Relaxed surfaces of LiSbO3 (Pnna)

Miller indices refer to the conventional cell with roughly a = 5.2 Å, b = 4.9 Å, c = 8.5 Å. A slab's termination, or an adsorbate's site, needn't be the most stable one. Unless it was free, the lattice is the bulk crystal's, which may come from another functional.

A (011) slab (8 Li, 24 O and 8 Sb atoms), relaxed in r2SCAN with the first 16 atoms held:
40
Lattice="5.1972 0 0 0 9.8251 0 0 0 22.6808" pbc="T T F"
Li 3.898 2.276 8.687
Li 1.299 7.189 8.687
O 0.475 1.238 9.501
O 4.722 6.15 9.501
Li 3.898 0.199 10.316
Li 1.299 5.111 10.316
O 2.99 2.382 10.402
O 2.208 7.294 10.402
O 0.391 3.578 11.088
O 4.806 8.49 11.088
Sb 1.299 1.775 11.221
Sb 3.898 6.688 11.221
O 2.123 0.019 11.623
O 3.074 4.932 11.623
Sb 3.898 3.175 12.025
Sb 1.299 8.088 12.025
O 2.921 4.776 6.221
O 2.276 9.687 6.221
O 4.816 0.957 6.747
O 0.38 5.868 6.746
Sb 1.361 4.212 7.201
Sb 3.836 9.124 7.201
O 2.04 2.418 7.387
O 3.157 7.332 7.388
Sb 1.266 0.658 7.758
Sb 3.931 5.57 7.758
O 4.846 3.782 8.027
O 0.351 8.695 8.026
O 2.937 0.116 8.717
O 2.26 5.029 8.718
O 4.838 1.344 12.222
O 0.358 6.256 12.222
Li 1.099 4.507 12.797
Li 4.099 9.419 12.802
O 2.165 2.549 12.863
O 3.032 7.461 12.863
O 4.731 3.679 13.666
O 0.465 8.588 13.666
Li 0.57 2.174 13.958
Li 4.628 7.082 13.959

A (011) slab (8 Li, 24 O and 8 Sb atoms), relaxed in r2SCAN with the first 14 atoms held:
40
Lattice="5.1972 0 0 0 9.8251 0 0 0 22.6808" pbc="T T F"
O 2.921 4.776 6.222
O 2.276 9.687 6.222
O 4.816 0.957 6.747
O 0.38 5.868 6.747
Sb 1.361 4.212 7.201
Sb 3.836 9.124 7.201
O 2.04 2.418 7.387
O 3.157 7.332 7.389
Sb 1.266 0.658 7.759
Sb 3.931 5.57 7.759
O 4.846 3.782 8.028
O 0.351 8.695 8.026
O 2.937 0.116 8.718
O 2.26 5.029 8.719
Li 3.863 2.273 8.623
Li 1.334 7.184 8.623
O 0.454 1.235 9.485
O 4.743 6.148 9.484
Li 3.895 0.282 10.383
O 3.044 2.404 10.428
Li 1.302 5.193 10.383
O 2.153 7.317 10.428
O 0.398 3.589 11.021
O 4.799 8.501 11.021
Sb 1.32 1.811 11.171
Sb 3.878 6.724 11.171
O 2.164 0.067 11.617
O 3.033 4.98 11.616
Sb 3.905 3.248 12.082
Sb 1.292 8.16 12.081
O 4.879 1.403 12.245
O 0.318 6.315 12.244
Li 1.124 4.575 12.793
Li 4.074 9.487 12.793
O 2.176 2.603 12.859
O 3.022 7.515 12.858
O 4.773 3.759 13.688
O 0.425 8.67 13.688
Li 0.609 2.212 13.931
Li 4.589 7.124 13.931

A (011) slab with H added as an adsorbate (1 H, 8 Li, 24 O and 8 Sb atoms, net moment 1 μB), relaxed in r2SCAN with the first 14 atoms held:
41
Lattice="5.1972 0 0 0 9.8251 0 0 0 22.6808" pbc="T T F"
O 2.921 4.776 6.222
O 2.276 9.687 6.222
O 4.816 0.957 6.747
O 0.38 5.868 6.747
Sb 1.361 4.212 7.201
Sb 3.836 9.124 7.201
O 2.04 2.418 7.387
O 3.157 7.332 7.389
Sb 1.266 0.658 7.759
Sb 3.931 5.57 7.759
O 4.846 3.782 8.028
O 0.351 8.695 8.026
O 2.937 0.116 8.718
O 2.26 5.029 8.719
Li 3.818 2.251 8.313
Li 1.38 7.169 8.362
O 0.471 1.233 9.537
O 4.736 6.136 9.537
Li 4.02 0.326 10.233
Li 1.239 5.273 10.287
O 3.097 2.416 10.419
O 2.134 7.336 10.444
O 0.426 3.683 11.131
O 4.785 8.55 11.072
Sb 1.347 1.882 11.153
Sb 3.871 6.744 11.179
O 3.046 4.999 11.712
O 2.131 0.132 11.828
Sb 3.916 3.255 12.061
Sb 1.286 8.159 12.081
O 0.309 6.381 12.341
O 4.916 1.49 12.353
Li 4.007 9.516 12.675
Li 1.247 4.62 12.776
O 2.229 2.622 12.903
O 3.014 7.551 12.893
Li 1.111 0.748 13.605
O 0.443 8.807 13.713
O 4.712 4.025 13.766
Li 4.581 7.247 13.946
H 4.77 3.314 14.414

A (011) slab with H added as an adsorbate (1 H, 8 Li, 24 O and 8 Sb atoms, net moment 1 μB), relaxed in r2SCAN with the first 10 atoms held:
41
Lattice="5.1972 0 0 0 9.8251 0 0 0 22.6808" pbc="T T F"
Li 0.57 2.174 6.223
Li 4.628 7.082 6.222
O 4.731 3.679 6.515
O 0.465 8.588 6.514
O 2.165 2.549 7.318
O 3.032 7.461 7.317
Li 1.099 4.507 7.383
Li 4.099 9.419 7.379
O 4.838 1.344 7.958
O 0.358 6.256 7.958
Sb 3.888 3.168 8.132
Sb 1.316 8.109 8.12
O 2.173 0.006 8.581
O 3.043 4.927 8.586
Sb 1.305 1.744 9.012
Sb 3.887 6.668 8.992
O 0.39 3.533 9.166
O 4.819 8.427 9.179
Li 1.347 5.12 9.744
O 3.017 2.348 9.776
O 2.168 7.274 9.752
Li 3.912 0.117 9.994
O 0.466 1.121 10.676
O 4.682 6.175 10.748
O 2.196 4.968 11.421
Li 1.121 7.296 11.382
O 2.966 0.025 11.697
Li 3.817 2.13 11.679
O 4.765 3.728 12.103
O 0.254 8.698 12.29
Sb 1.233 0.605 12.45
Sb 3.854 5.475 12.393
O 2.034 2.399 12.715
O 2.942 7.245 12.847
Sb 1.281 4.137 12.921
O 4.799 1.185 13.37
O 0.289 5.789 13.437
Sb 3.852 9.252 13.423
H 2.32 7.031 13.568
O 2.809 4.761 13.941
O 2.082 9.787 14.131

A (011) slab with H added as an adsorbate (1 H, 8 Li, 24 O and 8 Sb atoms, net moment 1 μB), relaxed in r2SCAN with the first 10 atoms held:
41
Lattice="5.1972 0 0 0 9.8251 0 0 0 22.6808" pbc="T T F"
Li 0.57 2.174 6.223
Li 4.628 7.082 6.222
O 4.731 3.679 6.515
O 0.465 8.588 6.514
O 2.165 2.549 7.318
O 3.032 7.461 7.317
Li 1.099 4.507 7.383
Li 4.099 9.419 7.379
O 4.838 1.344 7.958
O 0.358 6.256 7.958
Sb 3.883 3.176 8.134
Sb 1.316 8.106 8.12
O 2.172 0.011 8.582
O 3.034 4.927 8.581
Sb 1.302 1.742 9.006
Sb 3.897 6.667 9.001
O 0.383 3.519 9.182
O 4.819 8.44 9.179
O 2.182 7.288 9.739
O 3.008 2.35 9.781
Li 1.319 5.103 9.761
Li 3.857 0.159 9.951
O 0.449 1.108 10.684
O 4.712 6.128 10.717
Li 1.288 7.111 11.365
O 2.17 5.094 11.458
O 2.952 0.097 11.691
Li 3.799 2.225 11.717
O 4.736 3.828 12.226
O 0.44 8.589 12.336
Sb 1.234 0.726 12.455
Sb 3.83 5.639 12.451
O 1.988 2.506 12.73
O 3.015 7.385 12.725
Sb 1.264 4.28 12.975
H 0.887 8.161 13.095
O 4.749 1.092 13.334
Sb 3.718 9.151 13.398
O 0.285 5.947 13.456
O 2.804 4.839 13.985
O 2.023 9.818 14.118

A (011) slab with H added as an adsorbate (1 H, 8 Li, 24 O and 8 Sb atoms, net moment 1 μB), relaxed in r2SCAN with the first 10 atoms held:
41
Lattice="5.1972 0 0 0 9.8251 0 0 0 22.6808" pbc="T T F"
Li 0.57 2.174 6.223
Li 4.628 7.082 6.222
O 4.731 3.679 6.515
O 0.465 8.588 6.514
O 2.165 2.549 7.318
O 3.032 7.461 7.317
Li 1.099 4.507 7.383
Li 4.099 9.419 7.379
O 4.838 1.344 7.958
O 0.358 6.256 7.958
Sb 3.886 3.182 8.134
Sb 1.312 8.099 8.126
O 2.162 0.007 8.601
O 3.03 4.925 8.568
Sb 1.303 1.755 8.991
Sb 3.893 6.661 9.003
O 0.389 3.533 9.164
O 4.809 8.436 9.174
O 3.011 2.336 9.782
Li 1.288 5.158 9.774
O 2.176 7.267 9.757
Li 3.861 0.152 9.925
O 0.44 1.168 10.668
O 4.739 6.075 10.692
O 2.228 4.958 11.43
Li 1.363 7.2 11.542
O 2.948 0.021 11.707
Li 3.813 2.158 11.711
O 4.794 3.724 12.175
O 0.4 8.671 12.223
Sb 1.209 0.635 12.387
Sb 3.885 5.524 12.407
O 3.069 7.276 12.677
O 2.016 2.375 12.829
Sb 1.314 4.181 12.948
Sb 3.918 8.981 13.248
O 4.775 1.028 13.387
O 0.325 5.826 13.437
O 2.863 4.733 13.953
O 2.082 9.782 14.186
H 2.328 0.726 14.72

A (011) slab (8 Li, 24 O and 8 Sb atoms), relaxed in r2SCAN with the first 10 atoms held:
40
Lattice="5.1972 0 0 0 9.8251 0 0 0 22.6808" pbc="T T F"
Li 0.57 2.174 6.223
Li 4.628 7.082 6.222
O 4.731 3.679 6.515
O 0.465 8.588 6.514
O 2.165 2.549 7.318
O 3.032 7.461 7.317
Li 1.099 4.507 7.383
Li 4.099 9.419 7.379
O 4.838 1.344 7.958
O 0.358 6.256 7.958
Sb 3.881 3.189 8.125
Sb 1.316 8.101 8.126
O 2.164 0.02 8.566
O 3.033 4.933 8.568
Sb 1.301 1.754 9.006
Sb 3.896 6.667 9.006
O 0.385 3.532 9.167
O 4.812 8.444 9.167
Li 3.893 0.239 9.779
O 3.016 2.359 9.766
Li 1.305 5.148 9.782
O 2.18 7.272 9.766
O 0.444 1.168 10.694
O 4.752 6.081 10.695
O 2.934 0.073 11.442
O 2.261 4.987 11.444
Li 3.846 2.204 11.576
Li 1.351 7.115 11.574
O 4.835 3.714 12.176
O 0.361 8.625 12.178
Sb 1.262 0.597 12.422
Sb 3.934 5.509 12.423
O 2.044 2.363 12.771
O 3.153 7.276 12.771
Sb 1.361 4.158 12.956
Sb 3.835 9.071 12.955
O 4.809 0.906 13.42
O 0.386 5.817 13.424
O 2.912 4.721 13.951
O 2.284 9.633 13.951
